Relaxed crystal structures

Ga2GeSe (I-42d), relaxed in r2SCANh:
{"group": "I-42d", "cell": {"a": 5.716, "c": 11.555}, "sites": [["Ga", "8d", 0.2285, 0.25, 0.125], ["Ge", "4a", 0, 0, 0], ["Se", "4b", 0, 0, 0.5]]}

Y2GeS (R-3m), relaxed in r2SCAN:
{"group": "R-3m", "cell": {"a": 4.055, "c": 19.905}, "sites": [["Ge", "3a", 0, 0, 0], ["S", "3b", 0, 0, 0.5], ["Y", "6c", 0, 0, 0.2513]]}

Y2AsP (R-3m), relaxed in r2SCAN:
{"group": "R-3m", "cell": {"a": 4.067, "c": 19.942}, "sites": [["As", "3a", 0, 0, 0], ["P", "3b", 0, 0, 0.5], ["Y", "6c", 0, 0, 0.248]]}
